Relaxed structures from a DFT study of interstitial H near the interface of SiO2 on Si(001) under 1.5% biaxial tension

They can include metastable forms and reference structures, such as a clean host or a free molecule. Learned potentials proposed many of the starting structures, and made any amorphous part.

A periodic cell (H7O69Si133, charge +1), relaxed in r2SCAN:
209
Lattice="11.0519 0 0 0 11.0519 0 0.5807 0.1501 29.684" pbc="T T T"
O 2.86 8.283 0.206
O 8.442 2.715 0.251
Si 1.281 1.235 0.616
Si 1.685 7.201 0.602
Si 4.03 9.384 0.601
Si 7.337 1.563 0.677
Si 4.483 4.119 0.722
Si 7.567 7.467 0.715
Si 9.266 9.226 0.651
Si 9.582 3.795 0.766
Si 2.893 5.502 1.872
Si 8.447 5.572 1.912
Si 0.074 8.335 1.944
Si 5.688 8.282 1.944
Si 2.871 11.047 1.899
Si 8.418 10.985 2.034
Si 0.086 2.635 2.099
Si 5.769 2.727 2.085
Si 4.281 1.339 3.287
Si 1.519 4.126 3.265
Si 7.094 4.196 3.338
Si 4.301 6.857 3.251
Si 9.856 6.866 3.31
Si 1.484 9.696 3.28
Si 9.786 1.278 3.412
Si 6.963 9.689 3.356
Si 2.906 2.748 4.638
Si 2.902 8.269 4.605
Si 8.418 8.265 4.642
Si 8.438 2.756 4.699
Si 0.172 5.493 4.673
Si 5.663 5.523 4.686
Si 0.148 10.999 4.744
Si 5.624 11.053 4.72
Si 1.523 1.377 6.01
Si 7.029 1.392 6.024
Si 4.28 4.132 5.997
Si 9.836 4.123 6.019
Si 1.543 6.895 5.989
Si 7.043 6.909 6.014
Si 4.248 9.644 6.007
Si 9.787 9.627 6.026
Si 0.151 2.742 7.388
Si 5.663 2.767 7.375
Si 2.915 5.517 7.369
Si 8.437 5.506 7.352
Si 0.148 8.252 7.358
Si 5.652 8.286 7.37
Si 2.889 11.036 7.366
Si 8.42 11.043 7.373
Si 4.266 1.389 8.683
Si 9.801 1.371 8.727
Si 1.532 4.131 8.709
Si 7.051 4.149 8.707
Si 4.285 6.908 8.725
Si 9.813 6.882 8.693
Si 1.499 9.66 8.699
Si 7.02 9.681 8.712
Si 8.419 8.264 10.021
Si 2.926 2.758 10.07
Si 8.421 2.765 10.083
Si 5.688 5.525 10.07
Si 11.197 5.498 10.051
Si 2.89 8.299 10.067
Si 11.189 11.028 10.072
Si 5.635 11.085 10.051
Si 1.538 1.371 11.392
Si 6.979 1.425 11.411
Si 4.311 4.151 11.414
Si 9.814 4.153 11.42
Si 1.518 6.879 11.384
Si 7.062 6.913 11.412
Si 9.771 9.636 11.37
Si 4.247 9.73 11.397
Si 11.228 2.747 12.724
Si 2.947 5.539 12.745
Si 11.133 8.208 12.704
Si 5.656 8.34 12.682
Si 8.339 11.011 12.663
Si 8.448 5.534 12.801
Si 2.893 11.084 12.822
Si 5.659 2.819 12.854
Si 9.727 1.351 13.903
Si 1.448 9.58 13.99
Si 1.574 4.14 14.063
Si 4.319 7.003 14.051
Si 6.984 9.68 14.084
Si 4.27 1.446 14.224
Si 7.071 4.229 14.211
Si 9.812 6.897 14.188
Si 11.038 10.933 15.21
Si 8.522 2.724 15.384
Si 2.851 8.298 15.385
Si 11.269 5.465 15.451
Si 5.827 5.863 15.486
Si 8.381 8.336 15.455
Si 5.669 11.072 15.503
Si 3.101 3.054 15.57
O 1.065 0.935 15.853
Si 10.29 3.682 16.632
Si 7.38 1.169 16.743
Si 4.262 4.727 16.707
Si 4.088 9.773 16.708
Si 9.527 9.923 16.72
Si 1.802 6.662 16.757
Si 0.867 2.03 17.04
O 2.377 2.646 17.027
Si 7.01 7.258 17.039
O 8.465 11.079 17.227
O 3.039 5.696 17.253
H 3.178 10.709 17.426
O 5.078 4.054 17.936
O 6.832 2.044 17.998
H 9.901 4.056 18.006
O 1.04 7.31 18.036
O 10.135 9.123 18.003
Si 5.495 8.687 18.195
O 0.419 1.192 18.332
O 7.646 4.525 18.562
Si 6.405 3.467 18.66
O 9.656 6.563 18.691
Si 10.725 7.801 18.763
Si 8.088 6.085 18.863
O 6.11 9.985 18.995
O 4.903 7.651 19.315
Si 11.178 1.219 19.931
O 9.571 1.151 20.175
O 5.976 3.184 20.167
O 11.104 8.279 20.25
O 7.779 6.321 20.428
O 4.872 0.808 20.546
O 0.796 2.586 20.456
Si 5.832 10.563 20.508
O 0.762 10.899 20.535
O 3.392 2.938 20.769
Si 4.699 7.806 20.937
Si 4.869 2.361 21.026
O 1.779 4.994 21.13
O 7.261 11.023 21.067
O 3.172 7.363 21.242
Si 11.114 9.595 21.22
Si 1.925 3.366 21.325
O 5.069 9.353 21.29
Si 8.797 0.333 21.372
O 9.575 9.972 21.546
O 5.672 6.834 21.767
Si 7.135 6.164 21.922
Si 2.462 6.145 22.059
O 7.038 4.62 22.403
O 5.347 2.553 22.556
O 0.857 9.24 22.565
O 8.899 1.277 22.655
O 1.665 2.885 22.837
O 3.63 5.369 22.867
O 7.995 6.985 22.991
O 1.415 6.752 23.122
Si 6.33 3.541 23.402
H 2.101 3.325 23.576
Si 0.719 8.096 23.705
O 10.241 7.786 24.009
Si 8.376 1.346 24.194
O 7.36 2.637 24.24
H 5.806 10.02 24.345
Si 4.043 5.202 24.411
Si 8.736 7.363 24.385
O 5.432 4.388 24.461
O 7.818 11.008 24.66
O 2.823 4.297 25.011
O 9.68 1.757 25.071
O 7.997 8.547 25.146
O 1.427 8.605 25.053
O 4.152 6.608 25.163
O 8.868 5.968 25.26
Si 6.838 9.748 25.374
H 3.012 10.508 25.618
O 0.838 2.844 25.961
O 5.731 8.587 26.097
Si 2.232 9.41 26.197
Si 10.383 2.383 26.341
Si 2.107 3.74 26.336
Si 4.595 7.57 26.412
Si 9.106 5.313 26.707
O 9.56 3.74 26.773
O 3.224 8.33 26.921
O 6.958 10.541 26.892
O 3.178 2.826 27.109
O 1.669 5 27.247
O 1.159 10.089 27.245
O 5.631 3.932 27.282
O 10.548 1.211 27.501
O 7.719 5.493 27.533
O 10.301 6.159 27.472
O 5.145 6.526 27.565
O 5.168 1.32 27.654
Si 4.61 2.805 27.824
Si 6.166 5.335 27.911
Si 6.222 0.173 28.098
Si 0.577 5.638 28.231
Si 11.192 10.925 28.173
O 10.069 9.889 28.786
O 1.363 6.811 29.042
H 7.804 7.388 28.981
O 5.358 10.157 29.001
O 7.291 0.945 29.09
H 2.381 2.251 29.248
O 11.126 4.482 29.262
O 4.368 3.195 29.399
O 0.89 0.296 29.568
O 6.094 5.205 29.554

A periodic cell (H7O69Si133, charge -1), relaxed in r2SCAN:
209
Lattice="11.0519 0 0 0 11.0519 0 0.5807 0.1501 29.684" pbc="T T T"
O 8.432 2.726 0.242
O 2.857 8.293 0.198
Si 1.686 7.211 0.636
Si 4.015 9.403 0.623
Si 1.281 1.267 0.661
Si 7.335 1.571 0.712
Si 9.278 9.243 0.699
Si 9.565 3.804 0.789
Si 4.485 4.13 0.758
Si 7.573 7.493 0.753
Si 2.885 5.511 1.866
Si 8.447 5.584 1.917
Si 5.673 8.307 1.943
Si 2.863 11.057 1.91
Si 0.084 8.337 1.951
Si 8.411 11.003 2.038
Si 0.053 2.648 2.118
Si 5.772 2.742 2.09
Si 4.274 1.356 3.301
Si 1.511 4.134 3.275
Si 4.298 6.865 3.264
Si 9.855 6.875 3.324
Si 1.478 9.707 3.308
Si 9.775 1.281 3.448
Si 7.096 4.209 3.361
Si 6.954 9.704 3.366
Si 2.896 2.761 4.634
Si 2.896 8.278 4.597
Si 8.408 8.278 4.631
Si 8.431 2.769 4.7
Si 0.165 5.503 4.674
Si 5.653 5.531 4.68
Si 0.141 11.013 4.749
Si 5.614 11.065 4.719
Si 1.521 1.387 6.02
Si 7.022 1.403 6.031
Si 4.274 4.139 6.005
Si 9.833 4.128 6.029
Si 1.541 6.904 5.994
Si 7.04 6.916 6.014
Si 4.242 9.649 6.011
Si 9.781 9.631 6.031
Si 8.429 5.516 7.342
Si 11.185 8.26 7.347
Si 0.147 2.751 7.383
Si 5.65 2.776 7.366
Si 2.907 5.526 7.36
Si 5.648 8.293 7.359
Si 2.881 11.045 7.356
Si 8.412 11.051 7.361
Si 4.265 1.387 8.683
Si 9.799 1.371 8.725
Si 1.532 4.134 8.711
Si 7.049 4.149 8.704
Si 4.285 6.909 8.723
Si 9.813 6.881 8.692
Si 1.496 9.66 8.694
Si 7.019 9.684 8.709
Si 11.191 5.502 10.039
Si 8.415 8.267 10.007
Si 5.629 11.087 10.037
Si 2.92 2.76 10.056
Si 8.416 2.768 10.066
Si 5.683 5.527 10.057
Si 2.884 8.302 10.051
Si 11.184 11.03 10.059
Si 1.542 1.365 11.386
Si 6.985 1.414 11.403
Si 4.314 4.144 11.407
Si 9.818 4.145 11.411
Si 1.522 6.874 11.378
Si 7.064 6.909 11.404
Si 9.774 9.629 11.363
Si 4.25 9.724 11.389
Si 8.342 11.006 12.649
Si 11.224 2.744 12.705
Si 2.949 5.533 12.731
Si 11.134 8.204 12.691
Si 5.654 8.337 12.665
Si 5.66 2.811 12.836
Si 8.448 5.53 12.782
Si 2.893 11.079 12.809
Si 9.744 1.33 13.894
Si 1.582 4.123 14.05
Si 4.329 6.991 14.039
Si 1.455 9.567 13.984
Si 6.99 9.667 14.07
Si 4.278 1.433 14.214
Si 7.078 4.215 14.196
Si 9.816 6.885 14.175
Si 11.045 10.918 15.201
Si 8.525 2.709 15.362
Si 11.275 5.455 15.43
Si 2.855 8.283 15.37
Si 8.384 8.325 15.442
Si 5.83 5.845 15.472
Si 5.676 11.061 15.489
Si 3.104 3.042 15.553
O 1.074 0.905 15.873
Si 10.293 3.67 16.608
Si 7.39 1.156 16.724
Si 4.266 4.711 16.684
Si 1.809 6.646 16.735
Si 4.096 9.756 16.695
Si 9.531 9.908 16.697
Si 0.871 2.027 17.026
O 2.381 2.639 17.019
Si 7.012 7.243 17.026
O 3.043 5.68 17.246
O 8.475 11.068 17.223
H 3.192 10.69 17.425
O 5.077 4.038 17.926
O 6.841 2.028 17.99
H 9.904 4.041 17.985
O 1.044 7.289 18.025
O 10.135 9.108 17.993
Si 5.497 8.667 18.177
O 0.431 1.215 18.344
Si 6.405 3.45 18.641
O 7.646 4.51 18.571
O 9.659 6.548 18.694
Si 10.728 7.786 18.741
Si 8.085 6.076 18.849
O 6.119 9.957 18.999
O 4.898 7.64 19.313
Si 11.175 1.216 19.931
O 9.566 1.143 20.173
O 5.971 3.162 20.151
O 11.111 8.265 20.233
O 7.783 6.312 20.424
O 4.864 0.787 20.539
O 0.784 2.571 20.499
Si 5.829 10.543 20.5
O 0.753 10.889 20.531
O 3.387 2.918 20.771
Si 4.699 7.791 20.929
Si 4.869 2.342 21.013
O 7.252 11.019 21.071
O 1.781 4.978 21.151
O 3.172 7.348 21.25
Si 11.105 9.577 21.201
Si 1.928 3.35 21.346
O 5.069 9.337 21.293
Si 8.792 0.318 21.363
O 9.562 9.95 21.518
O 5.671 6.817 21.761
Si 7.137 6.151 21.915
Si 2.46 6.137 22.073
O 7.038 4.605 22.393
O 5.35 2.535 22.542
O 0.839 9.231 22.554
O 8.909 1.248 22.653
O 1.692 2.872 22.863
O 3.624 5.367 22.889
O 7.989 6.968 22.995
O 1.4 6.75 23.12
Si 6.331 3.523 23.391
H 2.115 3.321 23.605
Si 0.705 8.096 23.705
O 10.225 7.789 24.009
Si 8.405 1.344 24.199
O 7.364 2.617 24.221
H 5.843 10.115 24.344
O 5.431 4.364 24.449
Si 4.045 5.185 24.432
Si 8.721 7.357 24.393
O 7.888 11.008 24.712
O 9.714 1.802 25.039
O 2.824 4.284 25.031
O 1.421 8.611 25.041
O 7.973 8.541 25.143
O 4.162 6.586 25.186
O 8.864 5.969 25.271
Si 6.841 9.773 25.389
H 3.001 10.505 25.617
O 0.844 2.852 25.989
O 5.682 8.625 26.027
Si 2.216 9.413 26.202
Si 10.385 2.389 26.351
Si 2.115 3.742 26.373
Si 4.591 7.585 26.415
Si 9.11 5.317 26.726
O 9.55 3.74 26.77
O 3.208 8.325 26.911
O 6.949 10.527 26.915
O 3.189 2.823 27.129
O 1.135 10.09 27.23
O 5.603 3.987 27.272
O 1.681 5.007 27.271
O 10.526 1.199 27.481
O 7.723 5.5 27.544
O 10.319 6.157 27.463
O 5.214 1.356 27.621
O 5.185 6.585 27.574
Si 4.629 2.825 27.838
Si 6.169 5.364 27.937
Si 6.223 0.186 28.123
Si 11.191 10.933 28.189
Si 0.582 5.643 28.263
O 10.083 9.904 28.818
H 7.825 7.421 29.011
O 5.32 10.19 29
O 7.291 0.947 29.11
O 1.36 6.819 29.059
H 2.393 2.325 29.332
O 11.111 4.479 29.265
O 4.405 3.196 29.407
O 0.929 0.342 29.534
O 6.087 5.223 29.565

A periodic cell (H7O69Si133, net moment 1 μB), relaxed in r2SCAN:
209
Lattice="11.0519 0 0 0 11.0519 0 0.5807 0.1501 29.684" pbc="T T T"
O 2.86 8.298 0.208
O 8.44 2.728 0.253
Si 1.283 1.261 0.642
Si 1.687 7.215 0.622
Si 4.024 9.404 0.616
Si 7.338 1.575 0.698
Si 4.487 4.133 0.744
Si 7.57 7.489 0.738
Si 9.272 9.243 0.679
Si 9.576 3.809 0.783
Si 2.867 0.011 1.91
Si 2.891 5.516 1.876
Si 8.447 5.588 1.921
Si 5.681 8.305 1.949
Si 0.079 8.345 1.954
Si 8.417 11.003 2.044
Si 0.072 2.65 2.115
Si 5.772 2.742 2.095
Si 4.278 1.356 3.3
Si 1.517 4.14 3.275
Si 4.301 6.871 3.262
Si 9.855 6.88 3.323
Si 1.482 9.711 3.298
Si 9.782 1.291 3.435
Si 7.096 4.212 3.354
Si 6.959 9.706 3.367
Si 2.901 2.765 4.643
Si 2.899 8.284 4.608
Si 8.413 8.281 4.644
Si 8.435 2.773 4.707
Si 0.169 5.508 4.68
Si 5.658 5.538 4.689
Si 5.619 11.069 4.726
Si 0.144 11.016 4.753
Si 1.523 1.391 6.021
Si 7.027 1.406 6.033
Si 4.279 4.144 6.006
Si 9.837 4.134 6.031
Si 1.543 6.908 5.997
Si 7.043 6.921 6.02
Si 9.785 9.638 6.035
Si 4.247 9.655 6.015
Si 0.15 2.756 7.393
Si 5.656 2.782 7.377
Si 2.912 5.532 7.371
Si 8.434 5.521 7.354
Si 5.65 8.299 7.372
Si 11.192 8.266 7.359
Si 2.886 11.05 7.367
Si 8.416 11.057 7.374
Si 4.269 1.395 8.689
Si 9.803 1.378 8.732
Si 1.536 4.14 8.717
Si 7.054 4.155 8.712
Si 4.288 6.915 8.73
Si 9.817 6.889 8.699
Si 1.501 9.667 8.703
Si 7.022 9.689 8.716
Si 8.419 8.274 10.021
Si 5.633 11.094 10.049
Si 2.925 2.767 10.07
Si 8.421 2.775 10.081
Si 5.688 5.534 10.07
Si 11.197 5.509 10.051
Si 2.889 8.309 10.066
Si 11.189 11.037 10.072
Si 1.546 1.372 11.396
Si 6.987 1.424 11.413
Si 4.318 4.152 11.417
Si 9.822 4.153 11.421
Si 1.526 6.881 11.388
Si 7.069 6.916 11.415
Si 9.778 9.637 11.373
Si 4.254 9.733 11.399
Si 11.229 2.752 12.719
Si 2.953 5.541 12.745
Si 11.139 8.212 12.704
Si 5.659 8.345 12.679
Si 8.345 11.014 12.661
Si 8.453 5.538 12.796
Si 2.898 11.087 12.822
Si 5.665 2.82 12.851
Si 9.745 1.341 13.904
Si 1.46 9.576 13.994
Si 1.585 4.132 14.062
Si 4.333 7 14.051
Si 6.994 9.677 14.082
Si 4.282 1.442 14.226
Si 7.082 4.224 14.209
Si 9.821 6.894 14.188
Si 11.05 10.929 15.211
Si 8.531 2.719 15.376
Si 11.28 5.464 15.444
Si 2.86 8.292 15.383
Si 5.836 5.857 15.485
Si 8.39 8.336 15.454
Si 5.681 11.071 15.501
Si 3.111 3.052 15.567
O 1.078 0.925 15.867
Si 10.298 3.679 16.623
Si 7.394 1.165 16.739
Si 4.272 4.721 16.698
Si 4.1 9.767 16.706
Si 9.538 9.919 16.712
Si 1.813 6.656 16.751
Si 0.876 2.034 17.037
O 2.386 2.646 17.028
Si 7.019 7.255 17.036
O 8.48 11.077 17.23
O 3.049 5.69 17.254
H 3.192 10.703 17.429
O 5.085 4.047 17.934
O 6.846 2.039 18
H 9.908 4.053 17.997
O 1.05 7.301 18.037
O 10.143 9.118 18.002
Si 5.505 8.68 18.189
O 0.433 1.209 18.343
O 7.654 4.521 18.569
Si 6.414 3.462 18.653
O 9.665 6.558 18.699
Si 10.734 7.796 18.756
Si 8.093 6.085 18.858
O 6.123 9.975 19
O 4.91 7.65 19.32
Si 11.183 1.225 19.934
O 9.574 1.155 20.178
O 5.982 3.178 20.163
O 11.115 8.277 20.246
O 7.785 6.319 20.429
O 4.872 0.804 20.541
O 0.797 2.585 20.482
Si 5.836 10.56 20.505
O 0.762 10.901 20.538
O 3.397 2.938 20.775
Si 4.707 7.806 20.938
Si 4.876 2.357 21.02
O 1.786 4.994 21.146
O 7.26 11.031 21.072
Si 11.113 9.592 21.212
Si 1.933 3.365 21.339
O 3.18 7.364 21.252
O 5.074 9.354 21.295
Si 8.8 0.332 21.369
O 9.571 9.966 21.532
O 5.679 6.836 21.773
Si 7.142 6.163 21.922
Si 2.466 6.15 22.07
O 7.042 4.619 22.404
O 5.356 2.546 22.55
O 0.849 9.244 22.564
O 8.909 1.266 22.658
O 1.685 2.885 22.854
O 3.632 5.377 22.885
O 8.005 6.981 22.994
O 1.411 6.759 23.125
Si 6.335 3.535 23.399
H 2.116 3.331 23.593
Si 0.716 8.105 23.709
O 10.239 7.797 24.023
Si 8.397 1.351 24.2
O 7.367 2.63 24.234
H 5.833 10.083 24.343
Si 4.048 5.198 24.427
Si 8.733 7.366 24.393
O 5.434 4.376 24.459
O 7.865 11.013 24.697
O 2.826 4.297 25.026
O 1.434 8.619 25.048
O 9.704 1.791 25.056
O 7.982 8.546 25.148
O 4.164 6.598 25.186
O 8.867 5.974 25.271
Si 6.844 9.769 25.384
H 3.016 10.514 25.634
O 0.845 2.855 25.983
O 5.7 8.622 26.06
Si 2.229 9.417 26.206
Si 10.387 2.393 26.35
Si 2.115 3.748 26.359
Si 4.596 7.586 26.419
Si 9.111 5.322 26.721
O 9.558 3.747 26.778
O 3.216 8.33 26.924
O 6.958 10.539 26.91
O 3.189 2.832 27.124
O 1.147 10.094 27.243
O 5.619 3.974 27.282
O 1.681 5.009 27.268
O 10.538 1.211 27.495
O 7.728 5.504 27.549
O 10.315 6.165 27.47
O 5.201 1.351 27.641
O 5.177 6.572 27.58
Si 4.624 2.826 27.834
Si 6.173 5.362 27.931
Si 6.226 0.188 28.113
Si 11.193 10.936 28.184
Si 0.584 5.649 28.251
O 10.077 9.906 28.807
H 7.815 7.415 28.999
O 5.339 10.185 29.005
O 7.296 0.952 29.106
O 1.364 6.824 29.054
H 2.388 2.301 29.295
O 11.121 4.492 29.27
O 4.389 3.206 29.407
O 0.913 0.328 29.554
O 6.095 5.224 29.567

A periodic cell (H7O69Si133, charge -1), relaxed in r2SCAN:
209
Lattice="11.0519 0 0 0 11.0519 0 0.5807 0.1501 29.684" pbc="T T T"
O 2.843 8.323 0.145
O 8.427 2.753 0.258
Si 1.681 7.221 0.586
Si 3.97 9.458 0.602
Si 1.3 1.282 0.687
Si 4.453 4.185 0.663
Si 9.29 9.252 0.712
Si 7.342 1.606 0.759
Si 9.546 3.832 0.835
Si 7.58 7.509 0.756
Si 2.859 5.517 1.839
Si 0.088 8.333 1.942
Si 5.66 8.342 1.899
Si 2.856 0.024 1.95
Si 5.75 2.813 2.048
Si 8.434 5.607 1.953
Si 0.043 2.654 2.13
Si 8.418 11.018 2.052
Si 4.29 6.882 3.231
Si 4.283 1.398 3.295
Si 1.503 4.146 3.277
Si 9.859 6.89 3.339
Si 1.469 9.705 3.319
Si 7.076 4.23 3.374
Si 6.946 9.715 3.359
Si 9.775 1.289 3.468
Si 2.894 2.779 4.64
Si 2.896 8.28 4.597
Si 8.402 8.293 4.637
Si 5.618 0.037 4.713
Si 8.42 2.779 4.707
Si 0.164 5.512 4.686
Si 5.636 5.557 4.68
Si 0.137 11.014 4.764
Si 1.522 1.394 6.027
Si 7.021 1.411 6.045
Si 9.827 4.135 6.038
Si 4.269 4.156 6.014
Si 1.543 6.91 6.006
Si 7.035 6.928 6.02
Si 9.774 9.639 6.048
Si 4.243 9.663 6.007
Si 0.144 2.755 7.393
Si 5.648 2.787 7.376
Si 2.905 5.534 7.379
Si 8.424 5.524 7.353
Si 5.647 8.306 7.368
Si 11.184 8.265 7.359
Si 2.882 11.05 7.365
Si 8.41 11.06 7.38
Si 4.267 1.391 8.695
Si 9.802 1.376 8.744
Si 1.531 4.136 8.727
Si 7.05 4.154 8.721
Si 4.288 6.916 8.738
Si 9.814 6.884 8.706
Si 1.498 9.663 8.709
Si 7.019 9.688 8.727
Si 8.417 8.269 10.026
Si 2.922 2.76 10.073
Si 8.416 2.771 10.088
Si 5.685 5.529 10.078
Si 11.192 5.503 10.057
Si 2.887 8.306 10.071
Si 11.187 11.031 10.079
Si 5.629 11.09 10.055
Si 1.55 1.36 11.408
Si 6.985 1.413 11.426
Si 4.317 4.139 11.431
Si 9.822 4.145 11.434
Si 1.527 6.873 11.398
Si 7.068 6.91 11.427
Si 9.778 9.627 11.386
Si 4.257 9.723 11.414
Si 11.232 2.739 12.723
Si 11.143 8.203 12.716
Si 5.661 8.336 12.696
Si 8.336 10.999 12.673
Si 2.956 5.532 12.755
Si 8.452 5.53 12.806
Si 2.902 11.075 12.838
Si 5.66 2.801 12.869
Si 9.75 1.319 13.905
Si 1.475 9.555 14.015
Si 1.594 4.112 14.071
Si 4.34 6.984 14.072
Si 6.994 9.663 14.114
Si 7.08 4.213 14.219
Si 9.822 6.886 14.202
Si 4.289 1.411 14.263
Si 11.053 10.908 15.215
Si 8.529 2.697 15.368
Si 11.283 5.444 15.442
Si 2.876 8.276 15.413
Si 5.846 5.846 15.509
Si 8.387 8.315 15.484
Si 3.112 3.031 15.589
Si 5.67 11.026 15.561
O 1.069 0.92 15.868
Si 10.284 3.67 16.622
Si 4.282 4.701 16.718
Si 9.549 9.903 16.727
Si 7.404 1.149 16.75
Si 1.818 6.626 16.752
Si 4.107 9.703 16.805
Si 0.858 2.024 17.037
O 2.369 2.632 17.048
Si 7.005 7.255 17.076
O 8.513 11.082 17.246
O 3.052 5.664 17.268
H 3.168 10.669 17.448
O 6.902 2.062 18.003
O 5.107 4.032 17.952
H 9.884 4.054 17.991
O 1.03 7.26 18.028
O 10.157 9.112 18.027
O 0.394 1.181 18.334
Si 5.536 8.651 18.337
O 7.668 4.555 18.631
Si 6.451 3.475 18.665
O 9.647 6.569 18.772
Si 10.74 7.777 18.768
Si 8.061 6.13 18.935
O 6.187 10.064 18.924
O 5.174 7.69 19.567
Si 11.233 1.229 19.935
O 6.04 3.165 20.176
O 11.178 8.255 20.249
O 9.655 1.273 20.319
O 0.887 2.577 20.424
Si 5.928 10.621 20.436
O 4.866 0.801 20.484
O 7.748 6.38 20.507
O 0.779 10.891 20.537
O 3.447 2.976 20.711
O 7.307 0.218 20.959
Si 4.897 2.344 20.972
O 3.358 7.115 21.03
O 1.767 4.956 21.181
Si 11.113 9.58 21.181
Si 1.99 3.351 21.313
Si 4.894 7.789 21.348
O 5.416 9.416 21.342
Si 8.835 0.341 21.367
O 9.541 9.935 21.396
Si 6.837 6.383 21.896
Si 2.55 6.135 21.998
O 6.8 4.798 22.44
O 5.335 2.518 22.521
O 0.762 9.278 22.597
O 8.921 0.994 22.836
O 1.772 2.782 22.809
O 3.649 5.319 22.893
O 1.483 6.797 23.033
O 4.415 8.008 22.991
O 7.724 7.123 23.11
Si 6.24 3.581 23.352
H 4.898 8.731 23.393
H 2.113 3.288 23.556
Si 0.695 8.053 23.654
O 10.201 7.656 23.891
O 7.354 2.664 24.12
Si 8.193 1.281 24.236
Si 3.987 5.142 24.444
Si 8.702 7.335 24.374
O 5.322 4.24 24.518
O 7.281 11.021 24.651
O 2.707 4.295 25.013
O 1.311 8.526 25.074
O 9.401 1.512 25.3
O 8.786 5.961 25.275
O 4.162 6.507 25.272
O 8.187 8.593 25.313
H 2.793 10.577 25.346
O 5.631 8.877 25.471
Si 7.042 9.712 25.611
O 0.771 2.725 25.9
Si 2.176 9.462 26.072
Si 4.684 7.732 26.178
Si 2.05 3.626 26.32
Si 10.317 2.292 26.37
O 9.547 3.7 26.703
Si 9.107 5.279 26.706
O 3.37 8.533 26.724
O 3.202 2.727 27.021
O 7.022 10.369 27.112
O 5.417 4.236 27.179
O 1.185 10.11 27.206
O 1.628 4.828 27.308
O 5.561 6.958 27.337
O 10.339 6.114 27.402
O 5.44 1.503 27.461
O 10.562 1.194 27.565
O 7.749 5.405 27.583
Si 4.652 2.901 27.712
Si 6.162 5.53 27.843
Si 6.235 0.264 28.166
Si 0.581 5.607 28.248
Si 11.253 10.914 28.215
O 10.143 9.88 28.825
O 1.411 6.804 28.968
H 7.882 7.413 29.006
O 5.186 10.368 28.975
O 7.313 0.958 29.154
O 4.469 3.191 29.304
O 11.07 4.535 29.313
H 2.427 2.346 29.365
O 1.013 0.31 29.545
O 5.907 5.415 29.453
